Relaxed structures from a DFT study of an adatom of K on free-standing monolayer 2H-WSe2

They can include metastable forms and reference structures, such as a clean host or a free molecule. Learned potentials proposed many of the starting structures, and made any amorphous part.

A slab (KSe162W81, net moment 1 μB), relaxed in r2SCAN+rVV10:
244
Lattice="29.6926 0 0 -14.8463 25.7145 0 0 0 19" pbc="T T F"
Se 9.9 1.907 6.544
Se 13.197 1.906 6.541
Se 16.495 1.906 6.541
Se 19.793 1.906 6.544
Se 8.251 4.764 6.545
Se 11.549 4.763 6.542
Se 14.846 4.763 6.541
Se 18.144 4.763 6.542
Se 21.442 4.764 6.545
Se -3.301 7.621 6.546
Se 0 7.62 6.548
Se 3.301 7.621 6.546
Se 6.601 7.62 6.544
Se 9.899 7.62 6.542
Se 13.197 7.619 6.541
Se 16.495 7.619 6.541
Se 19.794 7.62 6.542
Se 23.092 7.62 6.544
Se -4.95 10.477 6.542
Se -1.65 10.477 6.543
Se 1.65 10.477 6.543
Se 4.95 10.477 6.542
Se 8.249 10.476 6.541
Se 11.548 10.476 6.541
Se 14.846 10.476 6.541
Se 18.145 10.476 6.541
Se 21.444 10.476 6.541
Se -6.599 13.333 6.541
Se -3.299 13.334 6.54
Se 0 13.334 6.541
Se 3.299 13.334 6.54
Se 6.599 13.333 6.541
Se 9.898 13.332 6.541
Se 13.197 13.332 6.542
Se 16.496 13.332 6.542
Se 19.795 13.332 6.541
Se -8.248 16.189 6.542
Se -4.949 16.19 6.54
Se -1.65 16.191 6.54
Se 1.65 16.191 6.54
Se 4.949 16.19 6.54
Se 8.248 16.189 6.542
Se 11.548 16.188 6.544
Se 14.846 16.187 6.545
Se 18.145 16.188 6.544
Se -9.897 19.045 6.546
Se -6.598 19.047 6.543
Se -3.299 19.048 6.541
Se 0 19.048 6.54
Se 3.299 19.048 6.541
Se 6.598 19.047 6.543
Se 9.897 19.045 6.546
Se -8.247 21.904 6.548
Se -4.948 21.905 6.543
Se -1.649 21.905 6.54
Se 1.649 21.905 6.54
Se 4.948 21.905 6.543
Se 8.247 21.904 6.548
Se -6.596 24.763 6.546
Se -3.298 24.763 6.542
Se 0 24.763 6.541
Se 3.298 24.763 6.542
Se 6.596 24.763 6.546
Se 0 1.908 6.57
Se 3.306 1.908 6.553
Se 6.602 1.907 6.552
Se 23.091 1.907 6.551
Se 26.387 1.909 6.553
Se -1.653 4.764 6.553
Se 1.653 4.765 6.553
Se 4.953 4.764 6.551
Se 24.74 4.764 6.552
Se 13.197 19.043 6.552
Se 16.496 19.044 6.551
Se -11.546 21.901 6.553
Se 11.547 21.901 6.553
Se 14.846 21.898 6.553
Se -13.194 24.761 6.57
Se -9.894 24.764 6.553
Se 9.894 24.764 6.553
Se 13.194 24.761 6.57
W 0 0 8.227
W 3.315 0.01 8.22
W 6.605 0 8.214
W 9.901 0.002 8.208
W 13.198 0.001 8.206
W 16.495 0.001 8.206
W 19.791 0.001 8.208
W 23.087 0 8.214
W 26.378 0.011 8.22
W 1.666 2.865 8.22
W 4.954 2.86 8.218
W 8.254 2.861 8.211
W 11.55 2.858 8.207
W 14.846 2.858 8.205
W 18.143 2.858 8.207
W 21.438 2.861 8.211
W 24.739 2.86 8.218
W 28.026 2.865 8.22
W -3.303 5.72 8.214
W 0 5.718 8.215
W 3.303 5.72 8.214
W 6.605 5.718 8.211
W 9.9 5.716 8.207
W 13.198 5.716 8.205
W 16.495 5.716 8.205
W 19.792 5.716 8.207
W 23.088 5.718 8.211
W -4.951 8.574 8.208
W -1.652 8.575 8.209
W 1.652 8.575 8.209
W 4.951 8.574 8.208
W 8.25 8.573 8.207
W 11.549 8.572 8.205
W 14.846 8.572 8.205
W 18.144 8.572 8.205
W 21.442 8.573 8.207
W -6.6 11.429 8.206
W -3.3 11.43 8.206
W 0 11.43 8.206
W 3.3 11.43 8.206
W 6.6 11.429 8.206
W 9.898 11.428 8.205
W 13.197 11.427 8.205
W 16.495 11.427 8.205
W 19.794 11.428 8.205
W -8.248 14.284 8.206
W -4.949 14.286 8.205
W -1.65 14.287 8.204
W 1.65 14.287 8.204
W 4.949 14.286 8.205
W 8.248 14.284 8.206
W 11.547 14.283 8.207
W 14.846 14.282 8.208
W 18.146 14.283 8.207
W -9.898 17.139 8.208
W -6.597 17.142 8.206
W -3.299 17.142 8.204
W 0 17.143 8.204
W 3.299 17.142 8.204
W 6.597 17.142 8.206
W 9.898 17.139 8.208
W 13.197 17.136 8.211
W 16.496 17.136 8.211
W -11.544 19.994 8.214
W -8.246 19.997 8.209
W -4.948 20 8.206
W -1.649 20 8.204
W 1.649 20 8.204
W 4.948 20 8.206
W 8.246 19.997 8.209
W 11.544 19.994 8.214
W 14.846 19.994 8.218
W 13.198 22.839 8.22
W 16.494 22.839 8.22
W -9.894 22.856 8.215
W -6.595 22.858 8.209
W -3.297 22.857 8.206
W 0 22.858 8.205
W 3.297 22.857 8.206
W 6.595 22.858 8.209
W 9.895 22.855 8.215
Se 0 1.93 9.87
Se 3.312 1.912 9.887
Se 6.61 1.907 9.877
Se 9.904 1.906 9.873
Se 13.199 1.905 9.87
Se 16.494 1.905 9.87
Se 19.789 1.906 9.873
Se 23.083 1.907 9.877
Se 26.381 1.912 9.887
Se -1.655 4.775 9.879
Se 1.655 4.775 9.879
Se 4.957 4.771 9.877
Se 8.254 4.766 9.874
Se 11.551 4.763 9.871
Se 14.846 4.763 9.87
Se 18.142 4.763 9.871
Se 21.438 4.766 9.874
Se 24.736 4.771 9.877
Se -3.303 7.627 9.875
Se 0 7.627 9.874
Se 3.303 7.627 9.875
Se 6.603 7.624 9.873
Se 9.901 7.621 9.871
Se 13.198 7.62 9.87
Se 16.495 7.62 9.87
Se 19.792 7.621 9.871
Se 23.09 7.624 9.873
Se -4.95 10.48 9.87
Se -1.651 10.481 9.872
Se 1.651 10.481 9.872
Se 4.95 10.48 9.87
Se 8.249 10.478 9.87
Se 11.548 10.476 9.87
Se 14.846 10.475 9.87
Se 18.145 10.476 9.87
Se 21.443 10.478 9.87
Se -6.598 13.334 9.869
Se -3.299 13.335 9.869
Se 0 13.336 9.868
Se 3.299 13.335 9.869
Se 6.598 13.334 9.869
Se 9.897 13.332 9.87
Se 13.196 13.33 9.871
Se 16.496 13.33 9.871
Se 19.796 13.332 9.87
Se -8.245 16.187 9.87
Se -4.947 16.19 9.869
Se -1.649 16.191 9.868
Se 1.649 16.191 9.868
Se 4.947 16.19 9.869
Se 8.245 16.187 9.87
Se 11.545 16.184 9.873
Se 14.846 16.183 9.874
Se 18.148 16.184 9.873
Se -9.892 19.041 9.875
Se -6.595 19.045 9.871
Se -3.297 19.047 9.868
Se 0 19.047 9.868
Se 3.297 19.047 9.868
Se 6.595 19.045 9.871
Se 9.892 19.041 9.875
Se 13.193 19.037 9.877
Se 16.5 19.037 9.877
Se -11.539 21.893 9.879
Se -8.241 21.901 9.874
Se -4.944 21.903 9.871
Se -1.648 21.904 9.869
Se 1.648 21.904 9.869
Se 4.944 21.904 9.872
Se 8.241 21.901 9.874
Se 11.539 21.893 9.879
Se 14.846 21.891 9.887
Se -13.174 24.749 9.871
Se 13.175 24.749 9.871
Se -9.883 24.761 9.879
Se -6.589 24.761 9.875
Se -3.295 24.761 9.87
Se 0 24.762 9.869
Se 3.295 24.761 9.87
Se 6.589 24.761 9.875
Se 9.883 24.761 9.879
K 0 0 12.46

A slab (KSe72W36, charge -1), relaxed in rev-vdW-DF2:
109
Lattice="19.8263 0 0 -9.9132 17.1701 0 0 0 19" pbc="T T F"
Se 8.239 16.203 6.443
Se 3.324 1.92 6.596
Se 6.615 1.911 6.606
Se 9.916 1.908 6.604
Se 13.213 1.911 6.599
Se 16.523 1.882 6.617
Se -1.651 4.751 6.604
Se 1.65 4.769 6.597
Se 4.962 4.773 6.607
Se 8.263 4.771 6.603
Se 11.566 4.77 6.604
Se 14.875 4.76 6.608
Se -3.304 7.627 6.606
Se 0 7.626 6.608
Se 3.305 7.63 6.605
Se 6.61 7.633 6.604
Se 9.913 7.631 6.604
Se 13.218 7.631 6.604
Se -4.959 10.494 6.605
Se -1.653 10.492 6.601
Se 1.654 10.494 6.605
Se 4.956 10.496 6.602
Se 8.261 10.486 6.598
Se 11.559 10.501 6.607
Se -6.623 13.364 6.601
Se -3.308 13.357 6.606
Se 0.003 13.355 6.605
Se 3.317 13.362 6.602
Se 6.636 13.369 6.631
Se 9.891 13.368 6.617
Se -4.958 16.215 6.595
Se -1.652 16.218 6.603
Se 1.657 16.215 6.601
Se 4.985 16.233 6.632
Se 0.008 1.863 6.651
Se -8.297 16.246 6.651
W 3.35 0.038 8.286
W 13.2 0.02 8.287
W 1.708 2.881 8.287
W 4.965 2.866 8.288
W 8.268 2.865 8.286
W 11.566 2.863 8.286
W 14.849 2.852 8.29
W 18.162 2.86 8.292
W -3.297 5.717 8.288
W -0.003 5.713 8.288
W 3.298 5.723 8.287
W 6.615 5.727 8.286
W 9.912 5.723 8.285
W 13.22 5.724 8.286
W -1.652 8.587 8.285
W 1.654 8.585 8.285
W 4.955 8.588 8.285
W 8.262 8.585 8.286
W 11.567 8.587 8.285
W 14.868 8.584 8.284
W -3.303 11.445 8.284
W -0.004 11.445 8.284
W 6.616 11.42 8.286
W 9.894 11.433 8.289
W -6.61 11.456 8.285
W 3.306 11.455 8.286
W -4.967 14.311 8.286
W -1.651 14.31 8.284
W 1.661 14.307 8.285
W 4.957 14.309 8.29
W 11.559 14.297 8.29
W 8.272 14.446 8.295
W 6.736 17.111 8.296
W 9.721 17.06 8.307
W -3.307 17.165 8.285
W 0.002 17.168 8.285
Se 0.011 1.895 9.936
Se -8.267 16.232 9.934
Se 3.328 1.921 9.98
Se 6.619 1.91 9.967
Se 9.916 1.907 9.967
Se 13.208 1.911 9.976
Se 16.519 1.893 9.974
Se -1.653 4.761 9.974
Se 1.652 4.775 9.978
Se 4.964 4.776 9.967
Se 8.264 4.771 9.968
Se 11.565 4.77 9.967
Se 14.873 4.764 9.967
Se -3.304 7.631 9.964
Se 0 7.629 9.964
Se 3.305 7.632 9.966
Se 6.61 7.634 9.967
Se 9.913 7.631 9.967
Se 13.218 7.632 9.966
Se -4.957 10.494 9.963
Se -1.653 10.493 9.967
Se 1.652 10.495 9.964
Se 4.954 10.495 9.969
Se 8.259 10.483 9.976
Se 11.562 10.498 9.965
Se -6.615 13.357 9.971
Se -3.306 13.356 9.962
Se 0.002 13.355 9.963
Se 3.312 13.359 9.972
Se 6.627 13.359 9.952
Se 9.899 13.359 9.973
Se -4.951 16.213 9.976
Se -1.651 16.216 9.965
Se 1.653 16.214 9.969
Se 4.971 16.23 9.952
Se 8.213 16.188 10.159
K 0.096 0.053 12.557

A slab (KSe162W81, charge -1), relaxed in r2SCAN+rVV10:
244
Lattice="29.6926 0 0 -14.8463 25.7145 0 0 0 19" pbc="T T F"
Se 13.16 24.74 6.446
Se 3.326 1.92 6.631
Se 6.606 1.906 6.63
Se 9.9 1.904 6.617
Se 13.199 1.904 6.61
Se 16.499 1.903 6.611
Se 19.799 1.901 6.62
Se 23.092 1.903 6.625
Se -1.644 4.731 6.633
Se 24.756 4.743 6.632
Se 1.648 4.761 6.619
Se 4.953 4.768 6.631
Se 8.249 4.763 6.62
Se 11.549 4.763 6.612
Se 14.85 4.761 6.61
Se 18.151 4.76 6.613
Se 21.451 4.757 6.622
Se -3.295 7.603 6.624
Se -0.001 7.604 6.63
Se 3.299 7.613 6.625
Se 6.599 7.622 6.618
Se 9.899 7.621 6.612
Se 13.199 7.621 6.608
Se 16.5 7.619 6.609
Se 19.8 7.617 6.612
Se 23.101 7.608 6.619
Se -4.946 10.468 6.613
Se -1.649 10.467 6.614
Se 1.648 10.469 6.614
Se 4.947 10.476 6.613
Se 8.248 10.479 6.611
Se 11.548 10.48 6.609
Se 14.848 10.479 6.608
Se 18.148 10.477 6.608
Se 21.448 10.473 6.61
Se -6.599 13.332 6.607
Se -3.3 13.329 6.607
Se -0.001 13.328 6.607
Se 3.298 13.332 6.608
Se 6.598 13.335 6.61
Se 9.897 13.337 6.611
Se 13.197 13.339 6.612
Se 16.496 13.339 6.611
Se 19.794 13.337 6.609
Se -8.254 16.196 6.611
Se -4.953 16.191 6.606
Se -1.652 16.189 6.603
Se 1.649 16.189 6.605
Se 4.949 16.192 6.609
Se 8.249 16.195 6.613
Se 11.545 16.196 6.619
Se 14.845 16.198 6.619
Se 18.139 16.201 6.616
Se -3.303 19.049 6.606
Se -0.001 19.047 6.604
Se 3.3 19.048 6.607
Se 13.194 19.047 6.622
Se -9.909 19.06 6.621
Se -6.606 19.052 6.611
Se 6.602 19.052 6.617
Se 9.895 19.054 6.618
Se 16.485 19.068 6.629
Se -11.571 21.925 6.63
Se -8.261 21.912 6.627
Se -4.955 21.907 6.612
Se -1.651 21.905 6.606
Se 1.651 21.905 6.608
Se 4.954 21.906 6.617
Se 8.258 21.911 6.622
Se -9.899 24.762 6.617
Se -6.604 24.766 6.623
Se -3.3 24.761 6.611
Se 0.002 24.761 6.609
Se 3.304 24.761 6.614
Se 6.603 24.757 6.619
Se 0.023 1.848 6.7
Se 26.396 1.869 6.655
Se 11.571 21.919 6.666
Se 14.817 21.926 6.653
Se -13.235 24.812 6.699
Se 9.922 24.778 6.668
W 3.372 0.048 8.306
W 9.904 -0.001 8.281
W 13.199 -0.002 8.274
W 23.063 0.018 8.298
W 24.718 2.846 8.304
W 1.728 2.895 8.307
W 4.967 2.867 8.3
W 8.26 2.86 8.287
W 11.553 2.857 8.277
W 14.849 2.856 8.274
W 18.145 2.856 8.279
W 21.443 2.855 8.289
W 28.035 2.85 8.309
W -3.29 5.703 8.296
W 0.001 5.699 8.299
W 3.29 5.714 8.295
W 6.607 5.723 8.287
W 9.902 5.717 8.279
W 13.201 5.716 8.273
W 16.499 5.715 8.274
W 19.797 5.715 8.28
W 23.101 5.707 8.288
W -4.946 8.566 8.282
W -1.651 8.568 8.285
W 1.651 8.571 8.286
W 4.951 8.577 8.283
W 8.251 8.577 8.278
W 11.551 8.574 8.274
W 14.849 8.573 8.272
W 18.149 8.573 8.273
W 21.448 8.57 8.277
W -6.597 11.428 8.273
W -3.298 11.427 8.275
W -0.001 11.427 8.276
W 3.297 11.43 8.276
W 6.598 11.432 8.275
W 9.898 11.431 8.274
W 13.199 11.432 8.273
W 16.499 11.431 8.272
W 19.797 11.43 8.272
W -8.248 14.288 8.272
W -4.949 14.285 8.27
W -1.651 14.285 8.269
W 1.648 14.285 8.27
W 4.946 14.287 8.272
W 8.246 14.288 8.275
W 11.546 14.287 8.277
W 14.847 14.287 8.278
W 18.146 14.29 8.275
W -9.901 17.148 8.279
W -6.6 17.145 8.273
W -3.301 17.142 8.268
W -0.002 17.142 8.268
W 3.296 17.143 8.271
W 6.596 17.143 8.277
W 9.892 17.148 8.283
W 13.194 17.143 8.287
W 16.493 17.152 8.285
W -11.552 20.014 8.293
W -8.251 20.001 8.282
W -4.951 20 8.273
W -1.651 19.998 8.269
W 1.648 19.998 8.271
W 4.945 19.998 8.277
W 8.246 20.005 8.287
W 11.548 19.966 8.296
W 14.824 19.984 8.301
W -9.91 22.866 8.296
W -6.598 22.858 8.283
W -3.299 22.855 8.274
W -0.001 22.854 8.272
W 3.298 22.855 8.277
W 6.602 22.853 8.288
W 9.888 22.852 8.302
W 16.486 22.853 8.307
W 13.199 23.014 8.313
W 11.687 25.637 8.314
W 14.604 25.576 8.322
W -8.253 25.707 8.294
W 1.65 25.711 8.275
W 4.95 25.707 8.284
Se 0.025 1.878 9.923
Se 9.91 1.904 9.946
Se 13.202 1.903 9.939
Se 16.495 1.902 9.94
Se 19.788 1.902 9.948
Se 8.258 4.767 9.948
Se 11.554 4.764 9.94
Se 14.85 4.762 9.937
Se 18.146 4.762 9.941
Se 21.442 4.763 9.95
Se -0.001 7.619 9.95
Se 6.604 7.63 9.947
Se 9.903 7.624 9.94
Se 13.201 7.622 9.937
Se 16.498 7.621 9.937
Se 19.796 7.621 9.941
Se 23.095 7.617 9.946
Se -4.948 10.476 9.94
Se -1.65 10.478 9.943
Se 1.648 10.48 9.943
Se 4.948 10.484 9.942
Se 8.249 10.482 9.94
Se 11.549 10.479 9.937
Se 14.849 10.478 9.936
Se 18.148 10.478 9.937
Se 21.446 10.477 9.938
Se -6.598 13.334 9.935
Se -3.3 13.334 9.935
Se -0.002 13.335 9.935
Se 3.296 13.336 9.937
Se 6.595 13.336 9.938
Se 9.895 13.335 9.94
Se 13.197 13.334 9.94
Se 16.498 13.334 9.939
Se 19.797 13.335 9.937
Se -8.248 16.192 9.938
Se -4.949 16.19 9.934
Se -1.651 16.19 9.932
Se 1.646 16.19 9.934
Se 4.944 16.191 9.937
Se 8.243 16.19 9.943
Se 11.542 16.187 9.946
Se 14.846 16.188 9.947
Se 18.144 16.193 9.943
Se -9.899 19.05 9.948
Se -6.597 19.047 9.94
Se -3.299 19.046 9.934
Se -0.002 19.045 9.933
Se 3.294 19.045 9.938
Se 6.592 19.046 9.944
Se -8.249 21.904 9.947
Se -4.946 21.902 9.941
Se -1.649 21.901 9.936
Se 1.647 21.901 9.937
Se 4.944 21.901 9.944
Se 11.558 21.903 9.944
Se -13.208 24.797 9.921
Se -6.591 24.761 9.948
Se -3.293 24.758 9.941
Se 0 24.758 9.938
Se 3.296 24.758 9.943
Se 9.902 24.773 9.944
Se 3.338 1.926 9.981
Se 6.62 1.907 9.957
Se 23.078 1.906 9.969
Se 26.387 1.882 9.968
Se -1.648 4.749 9.969
Se 1.652 4.777 9.983
Se 4.962 4.779 9.958
Se 24.747 4.755 9.961
Se -3.298 7.617 9.951
Se 3.303 7.625 9.95
Se 9.886 19.044 9.959
Se 13.19 19.033 9.967
Se 16.492 19.054 9.957
Se -11.557 21.912 9.967
Se 8.244 21.903 9.963
Se 14.824 21.91 9.967
Se -9.883 24.756 9.981
Se 6.589 24.754 9.961
Se 13.133 24.723 10.196
K 0.141 0.081 12.554
